Relaxed structures from a DFT study of W on N's site in free-standing monolayer h-BN

They can include metastable forms and reference structures, such as a clean host or a free molecule. Learned potentials proposed many of the starting structures, and made any amorphous part.

A slab (B81N80W, charge +1), relaxed in HSE06:
162
Lattice="22.4557 0 0 -11.2278 19.4472 0 0 0 16" pbc="T T F"
N 1.25 3.66 7.134
B 2.511 4.359 7.147
N 2.502 5.782 7.109
B 3.753 6.499 7.12
N 3.746 7.931 7.106
N 6.241 7.924 7.126
B 4.996 8.649 7.109
B 7.491 8.643 7.139
B 2.495 8.651 7.124
N 2.493 10.088 7.138
N 4.991 10.086 7.107
N 7.487 10.082 7.123
B 3.742 10.807 7.126
B 6.239 10.803 7.113
B 8.736 10.799 7.146
N 3.739 12.247 7.147
N 6.235 12.243 7.119
N 8.733 12.241 7.143
B 4.987 12.964 7.14
B 7.482 12.957 7.13
N 7.479 14.398 7.138
N 8.718 16.55 7.146
N 4.994 5.766 7.163
N 7.489 5.763 7.218
B 1.246 6.496 7.159
B 6.246 6.487 7.165
B 8.74 6.483 7.219
N 1.245 7.929 7.154
N 8.737 7.921 7.177
N 11.233 7.92 7.248
B -0.003 8.649 7.224
B 9.986 8.64 7.2
N -0.003 10.087 7.228
N 9.984 10.081 7.182
B 1.244 10.808 7.189
B 11.231 10.797 7.224
N 1.243 12.248 7.214
N 11.229 12.241 7.23
B 2.491 12.967 7.193
B 9.98 12.955 7.184
N 2.49 14.408 7.229
N 4.986 14.405 7.165
N 9.979 14.4 7.189
B 3.737 15.126 7.215
B 6.231 15.121 7.158
B 8.723 15.108 7.153
N 6.231 16.565 7.195
B 7.473 17.281 7.198
B 9.955 17.254 7.177
N 9.93 18.695 7.16
N 3.74 3.609 7.294
N 6.238 3.607 7.323
N 8.735 3.604 7.329
B -0.004 4.347 7.348
B 5 4.333 7.256
B 7.493 4.327 7.288
B 9.987 4.323 7.315
N -0.003 5.771 7.271
N 9.985 5.762 7.268
N 12.482 5.76 7.331
B -1.251 6.491 7.343
B 11.235 6.481 7.28
N -1.249 7.925 7.3
N 13.728 7.919 7.326
B -2.497 8.645 7.337
B 12.48 8.638 7.278
B 14.975 8.638 7.348
N -2.497 10.084 7.323
N 12.478 10.08 7.268
N 14.972 10.08 7.34
B -1.251 10.807 7.284
B 13.725 10.798 7.31
N -1.252 12.247 7.301
N 13.722 12.242 7.329
B -2.499 12.967 7.35
B -0.004 12.968 7.273
B 12.474 12.956 7.297
N -0.005 14.408 7.306
N 12.471 14.403 7.338
B 1.243 15.128 7.286
B 11.222 15.111 7.278
N 1.243 16.569 7.325
N 3.739 16.567 7.263
N 11.219 16.564 7.319
B 2.491 17.288 7.316
B 4.983 17.286 7.264
N 4.988 18.727 7.341
N 7.476 18.725 7.307
B 9.98 0.004 7.408
B 12.475 0.002 7.381
B 14.968 0.001 7.374
B 17.457 -0.001 7.378
N 7.482 1.446 7.419
N 9.981 1.444 7.393
N 12.479 1.442 7.392
N 14.98 1.44 7.415
B 6.245 2.172 7.407
B 8.737 2.166 7.38
B 11.232 2.163 7.379
B 13.729 2.161 7.403
N 11.232 3.602 7.353
N 13.731 3.6 7.4
B 12.482 4.321 7.361
B 14.979 4.319 7.426
N -2.482 5.749 7.441
N 14.978 5.758 7.404
B -3.735 6.475 7.43
B 13.729 6.479 7.352
B 16.225 6.477 7.416
N -3.738 7.915 7.384
N 16.223 7.917 7.383
B -4.987 8.638 7.377
N -4.989 10.08 7.365
B -6.237 10.8 7.361
B -3.745 10.804 7.352
N -6.24 12.243 7.378
N -3.746 12.246 7.366
B -4.993 12.963 7.391
B 14.968 12.959 7.375
N -7.491 14.405 7.419
N -4.997 14.407 7.427
N -2.501 14.409 7.379
B -3.747 15.127 7.422
B -1.252 15.128 7.359
B 13.717 15.114 7.415
N -1.253 16.57 7.389
B -2.498 17.289 7.428
B -0.003 17.289 7.369
N -2.5 18.732 7.436
N -0.003 18.73 7.39
N 2.494 18.728 7.359
B 8.709 19.439 7.374
B 4.994 0.006 7.516
B 7.486 0.006 7.455
N 17.484 1.437 7.467
N 4.984 1.451 7.486
B 3.763 2.19 7.472
B 16.228 2.159 7.453
B 1.289 2.315 7.505
N 16.231 3.597 7.473
B -2.477 4.31 7.543
B 17.477 4.316 7.504
N 17.476 5.754 7.461
B -6.242 15.122 7.451
N -8.745 16.567 7.496
N -6.247 16.569 7.498
N -3.75 16.571 7.451
B -7.488 17.28 7.52
B -4.993 17.288 7.486
B 12.461 17.254 7.488
N -7.492 18.731 7.541
N -4.997 18.734 7.498
B 11.116 19.335 7.52
B -8.724 19.442 7.516
N 19.999 1.42 7.639
N 2.475 1.451 7.57
B 18.733 2.152 7.557
N -1.209 3.58 7.625
N 18.734 3.591 7.574
N -9.998 18.74 7.581
B -1.212 2.143 7.877
W 0.58 1.115 8.894

A slab (B81N80W, net moment 1 μB), relaxed in HSE06:
162
Lattice="22.4557 0 0 -11.2278 19.4472 0 0 0 16" pbc="T T F"
B 9.982 -0.002 6.841
B 12.479 -0.002 6.836
N 9.983 1.439 6.839
N 12.48 1.439 6.842
B 11.231 2.159 6.838
N 8.735 3.599 6.848
N 11.231 3.599 6.839
B 9.983 4.319 6.838
N 9.983 5.76 6.835
B 8.735 6.48 6.836
B 11.231 6.48 6.841
N 6.24 7.921 6.84
N 8.736 7.921 6.83
N 11.231 7.921 6.843
B 4.992 8.641 6.845
B 7.488 8.641 6.829
B 9.983 8.642 6.836
N 4.993 10.082 6.827
N 7.488 10.082 6.826
N 9.984 10.083 6.843
B 3.745 10.801 6.83
B 6.241 10.803 6.824
B 8.736 10.803 6.839
N 1.251 12.242 6.834
N 3.746 12.243 6.82
N 6.241 12.244 6.827
B 0.003 12.963 6.838
B 2.498 12.963 6.823
B 4.994 12.964 6.825
N 0.003 14.404 6.829
N 2.499 14.404 6.82
N 4.995 14.405 6.835
B -1.245 15.124 6.84
B 1.251 15.124 6.823
B 3.747 15.125 6.831
N -1.245 16.565 6.838
N 1.251 16.565 6.824
N 3.748 16.566 6.843
B 0.003 17.285 6.829
B 2.5 17.285 6.835
N 0.003 18.725 6.83
N 2.5 18.726 6.844
B 7.485 -0.002 6.893
B 14.976 -0.001 6.879
N 7.487 1.438 6.886
N 14.976 1.439 6.893
B 6.239 2.158 6.933
B 8.735 2.158 6.855
B 13.728 2.159 6.867
N 6.24 3.599 6.915
N 13.728 3.6 6.873
B 7.487 4.319 6.868
B 12.48 4.319 6.853
B 14.976 4.319 6.911
N 4.992 5.76 6.912
N 7.487 5.76 6.852
N 12.479 5.76 6.854
N 14.975 5.76 6.905
B 3.744 6.48 6.928
B 6.239 6.479 6.864
B 13.727 6.48 6.874
B 16.223 6.48 6.932
N -3.738 7.92 6.948
N 1.25 7.918 6.939
N 3.745 7.92 6.878
N 13.727 7.921 6.871
N 16.222 7.92 6.909
B -4.986 8.64 6.915
B -2.491 8.639 6.937
B 0.003 8.639 6.931
B 2.497 8.639 6.887
B 12.479 8.642 6.857
B 14.974 8.641 6.885
N -4.986 10.081 6.893
N -2.491 10.08 6.896
N 0.003 10.08 6.883
N 2.497 10.08 6.851
N 12.479 10.082 6.865
N 14.974 10.082 6.881
B -6.234 10.802 6.886
B -3.739 10.801 6.886
B -1.244 10.801 6.877
B 1.25 10.801 6.854
B 11.231 10.803 6.864
B 13.726 10.803 6.88
N -6.235 12.243 6.89
N -3.74 12.243 6.873
N -1.244 12.242 6.854
N 8.737 12.244 6.856
N 11.231 12.244 6.891
N 13.726 12.244 6.9
B -7.482 12.964 6.908
B -4.987 12.964 6.884
B -2.492 12.963 6.86
B 7.489 12.965 6.851
B 9.984 12.965 6.894
B 12.479 12.965 6.919
N -7.483 14.405 6.94
N -4.988 14.405 6.894
N -2.493 14.404 6.855
N 7.49 14.405 6.878
N 9.984 14.405 6.945
B -6.236 15.126 6.933
B -3.74 15.125 6.877
B 6.243 15.126 6.869
B 8.737 15.126 6.939
N -3.741 16.565 6.885
N 6.243 16.567 6.904
B -4.989 17.286 6.932
B -2.493 17.285 6.859
B 4.996 17.286 6.884
N -4.99 18.726 6.943
N -2.494 18.725 6.859
N 4.997 18.726 6.91
B 4.99 -0.002 7.025
B 17.471 -0.001 6.995
N 4.994 1.438 7.013
N 17.469 1.439 7.019
B 16.223 2.159 6.954
N 16.223 3.6 6.963
B 4.991 4.319 6.964
B 17.471 4.319 7.03
N 2.498 5.761 7.01
N 17.47 5.76 6.99
B -3.738 6.479 7.004
B 1.249 6.477 7.023
N -1.244 7.918 6.971
N 12.479 14.405 6.976
B -8.73 15.126 6.992
B 11.231 15.126 7.015
N -6.237 16.567 6.968
N 8.736 16.565 7.007
B 7.49 17.286 6.99
B 3.75 2.159 7.134
N 3.749 3.601 7.082
N 18.715 3.601 7.149
B 2.5 4.324 7.132
N -2.492 5.76 7.083
N 0.003 5.757 7.122
B -1.243 6.478 7.06
N -8.73 16.565 7.073
N 11.231 16.562 7.135
B -7.483 17.287 7.056
B 9.98 17.282 7.147
N -7.485 18.727 7.121
N 7.49 18.726 7.065
B 18.713 2.157 7.158
B -2.493 4.323 7.207
B -9.975 17.282 7.196
B 2.502 -0.001 7.311
N 19.946 1.436 7.346
B 0.007 4.323 7.313
N 9.972 18.71 7.34
B 8.729 19.441 7.263
N 2.519 1.442 7.352
N -1.252 3.612 7.415
N 1.265 3.617 7.352
N -9.97 18.711 7.407
B 1.335 2.209 7.723
B 21.13 2.19 7.731
B 11.217 19.357 7.726
W 0.019 1.444 9.18

A slab (B81N80W, charge +2, net moment 1 μB), relaxed in rev-vdW-DF2:
162
Lattice="22.5838 0 0 -11.2919 19.5581 0 0 0 16" pbc="T T F"
N 1.264 3.691 7.174
B 2.537 4.398 7.209
N 2.521 5.822 7.207
B 3.781 6.544 7.238
N 3.769 7.981 7.242
N 6.27 12.312 7.249
B 7.524 13.026 7.245
N 7.52 14.476 7.227
B 6.264 15.203 7.242
B 8.77 15.185 7.222
N 8.765 16.637 7.19
B 10.007 17.335 7.194
B 7.511 17.372 7.241
N 9.983 18.792 7.162
N 3.766 3.635 7.347
B 5.037 4.365 7.342
N 5.026 5.804 7.278
B 1.258 6.54 7.258
B 6.286 6.529 7.299
N 1.254 7.976 7.274
N 6.278 7.972 7.276
N 8.788 7.968 7.335
B -0.003 8.701 7.344
B 2.512 8.705 7.256
B 5.027 8.702 7.255
B 7.535 8.693 7.294
N 2.507 10.147 7.275
N 5.02 10.145 7.255
N 7.53 10.14 7.276
N 10.04 10.137 7.332
B 1.252 10.872 7.318
B 3.764 10.869 7.265
B 6.275 10.865 7.257
B 8.786 10.859 7.29
N 1.25 12.318 7.336
N 3.76 12.317 7.276
N 8.782 12.308 7.267
N 11.292 12.307 7.343
B 2.505 13.042 7.312
B 5.015 13.037 7.259
B 10.035 13.023 7.288
N 2.504 14.49 7.332
N 5.013 14.487 7.264
N 10.033 14.477 7.264
B 3.758 15.211 7.308
B 11.285 15.187 7.329
N 3.76 16.662 7.341
N 6.266 16.658 7.258
N 11.281 16.652 7.334
B 5.01 17.384 7.329
N 7.518 18.829 7.339
B 15.051 0.001 7.441
B 17.552 -0.002 7.425
B 1.312 2.322 7.43
N 6.276 3.629 7.41
N 8.786 3.626 7.438
B 10.045 4.35 7.438
B -0.004 4.38 7.4
B 7.54 4.354 7.399
N -0.001 5.806 7.354
N 7.534 5.798 7.352
N 10.043 5.795 7.411
B -1.26 6.532 7.438
B 8.792 6.522 7.365
B 11.299 6.517 7.427
N -1.256 7.97 7.412
N 11.297 7.965 7.403
B 10.042 8.69 7.356
B 12.552 8.687 7.426
N -2.512 10.142 7.443
N -0.003 10.144 7.353
N 12.549 10.136 7.408
B -1.26 10.87 7.404
B 11.294 10.856 7.36
B 13.802 10.858 7.436
N -1.26 12.317 7.415
N 13.8 12.309 7.433
B -0.005 13.041 7.385
B 12.546 13.024 7.391
N -0.006 14.491 7.405
N 12.541 14.481 7.401
B -1.261 15.215 7.448
B 1.25 15.215 7.381
N 1.25 16.664 7.408
B -0.004 17.388 7.448
B 2.503 17.387 7.394
N 2.508 18.836 7.433
N 5.016 18.833 7.398
B 11.191 19.434 7.422
B 8.752 19.545 7.389
B 5.026 0.008 7.549
B 7.531 0.007 7.515
B 10.037 0.005 7.485
B 12.545 0.003 7.46
N 15.064 1.448 7.488
N 17.581 1.444 7.517
N 5.013 1.461 7.528
N 7.526 1.456 7.489
N 10.038 1.452 7.48
N 12.55 1.45 7.479
B 3.797 2.209 7.5
B 6.286 2.187 7.473
B 8.79 2.18 7.469
B 11.296 2.175 7.476
B 13.805 2.174 7.491
B 16.316 2.172 7.521
N 11.297 3.623 7.468
N 13.809 3.621 7.504
B 12.553 4.346 7.48
B 15.062 4.343 7.528
N -2.498 5.784 7.526
N 12.553 5.793 7.468
N 15.063 5.791 7.522
B -3.76 6.515 7.528
B 13.806 6.516 7.486
B 16.316 6.515 7.53
N -3.76 7.962 7.496
N 13.806 7.964 7.468
N 16.315 7.962 7.508
B -5.018 8.689 7.498
B -2.512 8.697 7.453
B 15.059 8.686 7.482
N -5.018 10.137 7.484
N 15.057 10.136 7.468
B -3.767 10.865 7.468
B 16.311 10.861 7.479
N -6.276 12.312 7.481
N -3.768 12.315 7.472
B -5.023 13.037 7.487
B -2.514 13.041 7.453
B 15.054 13.029 7.466
N -7.535 14.485 7.486
N -5.027 14.49 7.505
N -2.517 14.491 7.469
B -6.278 15.206 7.514
B -3.769 15.212 7.498
B 13.795 15.193 7.466
N -8.796 16.659 7.522
N -6.285 16.664 7.542
N -3.774 16.666 7.515
N -1.262 16.665 7.467
B 12.532 17.338 7.492
B -7.531 17.374 7.546
B -5.022 17.387 7.536
B -2.513 17.389 7.497
N -10.058 18.844 7.547
N -5.028 18.842 7.543
N -2.515 18.839 7.504
N -0.003 18.837 7.467
B -8.766 19.548 7.505
N 2.489 1.461 7.552
B 18.83 2.165 7.597
N 16.323 3.617 7.554
N 18.84 3.61 7.627
B -2.498 4.341 7.603
B 17.572 4.342 7.581
N 17.575 5.787 7.557
N -7.538 18.839 7.552
N 20.11 1.425 7.651
N -1.217 3.602 7.658
B -1.236 2.161 7.868
W 0.557 1.123 8.838

A slab (B144N143W, charge +2, net moment 1 μB), relaxed in r2SCAN+rVV10:
288
Lattice="29.9931 0 0 -14.9966 25.9748 0 0 0 16" pbc="T T F"
N 1.26 3.68 7.165
B 2.527 4.384 7.207
N 2.513 5.803 7.209
B 12.482 21.616 7.236
N 12.477 23.062 7.194
B 11.229 23.794 7.247
B 13.714 23.759 7.194
N 13.69 25.209 7.154
N 3.751 3.623 7.344
B 5.017 4.351 7.34
N 0.001 5.785 7.347
N 5.007 5.784 7.288
B 1.255 6.518 7.261
B 3.767 6.522 7.253
B 6.262 6.508 7.32
N 1.252 7.947 7.286
N 6.255 7.945 7.32
N 3.757 7.953 7.274
B -0.001 8.669 7.348
B 2.505 8.674 7.286
B 5.01 8.674 7.306
B 7.507 8.666 7.35
N 2.501 10.109 7.319
N 5.003 10.11 7.331
B 1.25 10.831 7.348
B 3.753 10.832 7.336
B 9.994 17.307 7.344
B 12.495 17.305 7.337
N 12.493 18.75 7.304
N 9.992 18.751 7.317
N 14.994 18.751 7.345
B 8.742 19.473 7.323
B 11.239 19.464 7.291
B 13.741 19.462 7.305
N 8.742 20.919 7.305
N 11.237 20.909 7.257
N 13.741 20.912 7.272
B 7.492 21.641 7.336
B 9.987 21.633 7.271
B 14.987 21.62 7.326
N 7.495 23.087 7.35
N 9.99 23.082 7.271
N 14.984 23.08 7.331
B 8.738 23.806 7.336
N 11.236 25.246 7.336
B 12.497 0.003 7.438
B 14.996 0.001 7.429
B 17.495 0.001 7.428
B 19.994 0.001 7.429
B 22.49 -0.001 7.427
N 9.996 1.448 7.444
N 12.497 1.446 7.433
N 14.998 1.445 7.429
N 17.499 1.444 7.435
N 20.001 1.443 7.448
B 8.754 2.173 7.44
B 11.251 2.169 7.432
B 13.749 2.167 7.428
B 16.249 2.166 7.432
B 18.748 2.164 7.445
N 6.251 3.617 7.4
N 8.75 3.613 7.414
N 11.25 3.611 7.42
N 13.75 3.609 7.424
N 16.25 3.608 7.433
B 7.51 4.341 7.389
B 10.005 4.335 7.408
B 12.503 4.332 7.418
B 15.001 4.329 7.427
B 17.5 4.329 7.442
B -0.002 4.364 7.39
N 7.504 5.779 7.358
N 10.002 5.776 7.395
N 12.502 5.774 7.413
N 15.001 5.772 7.425
N 17.502 5.771 7.442
B -1.253 6.507 7.428
B 8.758 6.501 7.373
B 11.255 6.497 7.402
B 13.752 6.495 7.418
B 16.252 6.493 7.431
N -1.249 7.94 7.404
N 8.754 7.941 7.368
N 11.252 7.938 7.399
N 13.752 7.936 7.416
N 16.251 7.935 7.429
N 18.751 7.934 7.446
B -2.501 8.663 7.435
B 10.005 8.662 7.386
B 12.504 8.659 7.408
B 15.002 8.656 7.42
B 17.5 8.656 7.434
N -2.499 10.101 7.421
N 0 10.105 7.361
N 7.503 10.106 7.362
N 10.002 10.103 7.39
N 12.501 10.101 7.407
N 15.001 10.099 7.417
N 17.5 10.098 7.428
N 20 10.097 7.442
B -6.247 10.821 7.448
B -3.75 10.824 7.434
B -1.252 10.828 7.395
B 6.254 10.831 7.356
B 8.754 10.826 7.381
B 11.252 10.822 7.399
B 13.751 10.821 7.41
B 16.251 10.82 7.419
B 18.749 10.818 7.431
B 21.248 10.82 7.442
N -6.248 12.263 7.436
N -3.75 12.266 7.426
N -1.251 12.268 7.4
N 1.249 12.27 7.371
N 3.75 12.271 7.363
N 6.25 12.27 7.374
N 8.75 12.267 7.388
N 11.25 12.265 7.398
N 13.75 12.263 7.404
N 16.249 12.262 7.413
N 18.748 12.262 7.423
N 21.247 12.262 7.433
B -7.498 12.985 7.432
B -5.001 12.988 7.43
B -2.502 12.99 7.415
B -0.002 12.991 7.391
B 2.499 12.993 7.374
B 5.001 12.992 7.375
B 7.501 12.989 7.384
B 10 12.986 7.391
B 12.5 12.984 7.396
B 14.999 12.982 7.404
B 17.498 12.982 7.415
B 19.998 12.984 7.425
N -7.499 14.429 7.429
N -5.001 14.431 7.428
N -2.502 14.432 7.418
N -0.003 14.433 7.402
N 2.497 14.433 7.391
N 4.998 14.433 7.388
N 7.498 14.431 7.387
N 9.998 14.428 7.384
N 12.498 14.426 7.384
N 14.998 14.425 7.393
N 17.497 14.426 7.408
N 19.996 14.427 7.422
B -8.749 15.149 7.426
B 8.748 15.149 7.38
B 11.247 15.145 7.374
B 13.747 15.144 7.378
B 16.248 15.144 7.395
B 18.746 15.146 7.414
B -6.25 15.152 7.429
B -3.752 15.153 7.424
B -1.254 15.155 7.413
B 1.248 15.155 7.401
B 3.747 15.154 7.393
B 6.247 15.153 7.387
N -8.751 16.594 7.43
N -6.252 16.596 7.433
N -3.754 16.597 7.428
N -1.254 16.598 7.419
N 1.246 16.597 7.409
N 3.746 16.597 7.398
N 6.246 16.595 7.384
N 8.745 16.591 7.366
N 11.246 16.589 7.351
N 13.746 16.588 7.357
N 16.246 16.589 7.386
N 18.744 16.591 7.414
B -7.502 17.315 7.436
B -5.004 17.318 7.434
B -2.503 17.319 7.426
B -0.004 17.319 7.416
B 2.495 17.319 7.405
B 4.996 17.317 7.39
B 7.495 17.313 7.368
B 14.995 17.304 7.362
B 17.494 17.307 7.4
B 19.994 17.311 7.427
N -10.003 18.759 7.439
N -7.505 18.761 7.448
N -5.005 18.763 7.442
N -2.505 18.763 7.431
N -0.005 18.762 7.42
N 2.495 18.762 7.407
N 4.995 18.76 7.385
N 7.494 18.757 7.352
N 17.492 18.755 7.404
B -3.755 19.483 7.439
B -1.255 19.484 7.427
B 1.246 19.484 7.415
B 3.745 19.481 7.396
B 6.244 19.479 7.365
B 16.242 19.465 7.377
B 18.742 19.472 7.432
N -3.757 20.928 7.446
N -1.256 20.928 7.43
N 1.245 20.927 7.417
N 3.746 20.925 7.397
N 6.245 20.923 7.361
N 16.239 20.918 7.388
B -2.504 21.649 7.439
B -0.005 21.648 7.425
B 2.495 21.647 7.409
B 4.995 21.646 7.383
B 17.488 21.627 7.446
N -2.506 23.093 7.442
N -0.004 23.091 7.427
N 2.497 23.09 7.414
N 4.997 23.089 7.393
B -1.254 23.813 7.434
B 1.247 23.812 7.422
B 3.746 23.811 7.41
B 6.243 23.81 7.386
N -1.253 25.256 7.433
N 1.248 25.255 7.426
N 3.749 25.254 7.422
N 6.249 25.253 7.414
N 8.746 25.251 7.393
B 9.984 25.971 7.418
B 12.466 25.959 7.381
B 5.005 0.008 7.53
B 7.5 0.008 7.489
B 9.997 0.005 7.458
N 22.504 1.441 7.469
N 25.012 1.437 7.505
N 4.993 1.456 7.511
N 7.495 1.451 7.464
B 3.78 2.201 7.492
B 6.261 2.18 7.454
B 21.249 2.164 7.469
B 23.751 2.162 7.505
B 1.306 2.325 7.46
N 18.752 3.607 7.452
N 21.254 3.605 7.485
N 23.758 3.602 7.536
B 20.001 4.328 7.469
B 22.501 4.326 7.51
N -2.486 5.76 7.511
N 20.002 5.769 7.469
N 22.504 5.767 7.507
N 25.006 5.763 7.538
B -3.744 6.489 7.51
B 18.751 6.491 7.452
B 21.25 6.491 7.482
B 23.75 6.49 7.512
N -3.743 7.929 7.475
N 21.251 7.932 7.47
N 23.751 7.93 7.488
B -4.996 8.655 7.473
B 20 8.655 7.452
B 22.499 8.654 7.47
N -4.996 10.097 7.452
N 22.499 10.097 7.454
B -8.753 19.479 7.454
B -6.254 19.483 7.451
N -11.256 20.923 7.457
N -8.758 20.927 7.476
N -6.258 20.929 7.464
B -10.003 21.64 7.485
B -7.504 21.647 7.479
B -5.005 21.649 7.458
N -12.512 23.088 7.504
N -10.011 23.093 7.517
N -7.51 23.095 7.493
N -5.007 23.094 7.465
B -11.252 23.8 7.526
B -8.752 23.812 7.512
B -6.252 23.815 7.48
B -3.753 23.814 7.452
B 16.23 23.765 7.483
N -11.258 25.259 7.54
N -8.758 25.262 7.519
N -6.256 25.26 7.479
N -3.754 25.258 7.45
B 14.886 25.845 7.453
B -12.483 25.967 7.505
N 27.531 1.418 7.639
N 2.479 1.456 7.557
B 26.257 2.155 7.584
N -1.209 3.587 7.643
N 26.266 3.594 7.613
B -2.485 4.322 7.587
B 25.003 4.324 7.564
N -13.769 25.264 7.552
B -1.225 2.149 7.855
W 0.566 1.113 8.846

A slab (B81N80W, charge +1), relaxed in r2SCAN+rVV10:
162
Lattice="22.4948 0 0 -11.2474 19.4811 0 0 0 16" pbc="T T F"
N 1.251 3.668 7.126
N 2.506 5.793 7.128
B 3.76 6.511 7.15
N 3.752 7.946 7.141
N 4.999 10.104 7.145
N 6.246 12.264 7.148
N 7.492 14.423 7.147
N 8.733 16.579 7.134
N 9.946 18.728 7.129
B 2.514 4.368 7.155
N 5.002 5.777 7.195
B 1.249 6.508 7.178
B 6.257 6.499 7.208
N 1.247 7.943 7.18
N 6.252 7.939 7.174
N 8.752 7.936 7.237
B 2.5 8.667 7.155
B 5.004 8.665 7.15
B 7.504 8.659 7.193
N 2.497 10.106 7.167
N 7.5 10.1 7.173
N 10 10.098 7.24
B 1.246 10.828 7.212
B 3.748 10.826 7.156
B 6.25 10.822 7.152
B 8.75 10.818 7.195
N 1.245 12.269 7.23
N 3.746 12.268 7.168
N 8.748 12.262 7.18
B 2.495 12.99 7.206
B 4.995 12.987 7.158
B 7.495 12.979 7.155
B 9.997 12.978 7.214
N 2.494 14.433 7.232
N 4.994 14.431 7.171
N 9.996 14.425 7.201
B 6.241 15.148 7.16
B 8.738 15.134 7.156
B 3.743 15.153 7.216
N 6.242 16.594 7.186
B 7.485 17.31 7.183
B 9.972 17.284 7.158
N 3.746 3.616 7.303
N 6.248 3.613 7.346
B 5.008 4.342 7.277
B 7.506 4.335 7.322
B -0.003 4.355 7.35
N -0.003 5.783 7.285
N 7.502 5.774 7.264
N 10.002 5.772 7.323
B 8.755 6.495 7.273
B 11.254 6.492 7.341
N -1.251 7.939 7.329
N 11.252 7.934 7.314
B -0.003 8.665 7.251
B 10.003 8.655 7.262
B 12.501 8.654 7.343
N -0.003 10.104 7.253
N 12.499 10.098 7.328
B -1.253 10.826 7.308
B 11.25 10.816 7.278
N -1.254 12.269 7.318
N 11.248 12.262 7.27
B -0.005 12.991 7.284
B 12.495 12.978 7.328
N -0.005 14.434 7.309
B 11.241 15.138 7.283
B 1.245 15.155 7.285
N 1.245 16.598 7.32
N 3.745 16.597 7.257
N 11.238 16.594 7.307
B 2.495 17.318 7.311
B 4.991 17.316 7.255
N 4.997 18.76 7.333
N 7.488 18.757 7.289
B 9.998 0.004 7.413
B 12.496 0.002 7.385
B 14.994 0.001 7.373
B 17.487 -0.002 7.369
N 7.496 1.449 7.429
N 9.998 1.446 7.408
N 12.501 1.445 7.407
N 15.005 1.443 7.424
B 6.256 2.176 7.417
B 8.752 2.17 7.4
B 11.252 2.167 7.402
B 13.752 2.165 7.423
N 8.75 3.611 7.362
N 11.252 3.609 7.39
N 13.755 3.606 7.436
B 10.004 4.331 7.358
B 12.504 4.329 7.404
N 12.503 5.77 7.388
B -1.253 6.503 7.366
B 13.753 6.49 7.411
N -3.744 7.93 7.423
N 13.751 7.933 7.39
N 16.251 7.931 7.437
B -4.996 8.654 7.423
B -2.501 8.661 7.37
B 15 8.653 7.407
N -4.998 10.098 7.407
N -2.501 10.102 7.355
N 14.998 10.097 7.394
B -3.751 10.823 7.385
B 13.748 10.817 7.362
B 16.247 10.818 7.404
N -6.251 12.264 7.41
N -3.753 12.267 7.39
N 13.745 12.263 7.367
B -5.002 12.986 7.414
B -2.503 12.989 7.365
B 14.994 12.981 7.403
N -7.504 14.43 7.432
N -5.005 14.432 7.437
N -2.505 14.434 7.386
N 12.492 14.428 7.351
B 13.741 15.14 7.42
B -3.753 15.153 7.426
B -1.254 15.155 7.361
N -3.756 16.599 7.45
N -1.255 16.599 7.386
B -2.502 17.32 7.426
B -0.003 17.319 7.366
N -2.504 18.764 7.437
N -0.003 18.763 7.39
N 2.498 18.761 7.357
B 8.724 19.471 7.352
B 5.003 0.005 7.509
B 7.5 0.006 7.457
N 17.514 1.439 7.467
N 2.481 1.451 7.547
N 4.993 1.453 7.484
B 3.771 2.193 7.468
B 16.256 2.162 7.465
B 1.291 2.319 7.492
N 16.259 3.603 7.5
B 15.004 4.326 7.464
B 17.507 4.323 7.531
N -2.486 5.759 7.465
N 15.004 5.768 7.455
N 17.507 5.764 7.5
B -3.742 6.487 7.464
B 16.253 6.489 7.464
B -6.252 15.148 7.458
N -8.759 16.596 7.486
N -6.257 16.598 7.494
B -7.5 17.311 7.51
B -5.001 17.318 7.483
B 12.483 17.284 7.47
N -10.013 18.773 7.548
N -7.504 18.763 7.526
N -5.005 18.766 7.494
B 11.135 19.368 7.493
B -8.737 19.475 7.493
N 20.033 1.42 7.627
B 18.765 2.155 7.558
N -1.21 3.587 7.625
N 18.767 3.596 7.589
B -2.481 4.318 7.557
B -1.215 2.145 7.872
W 0.572 1.113 8.874
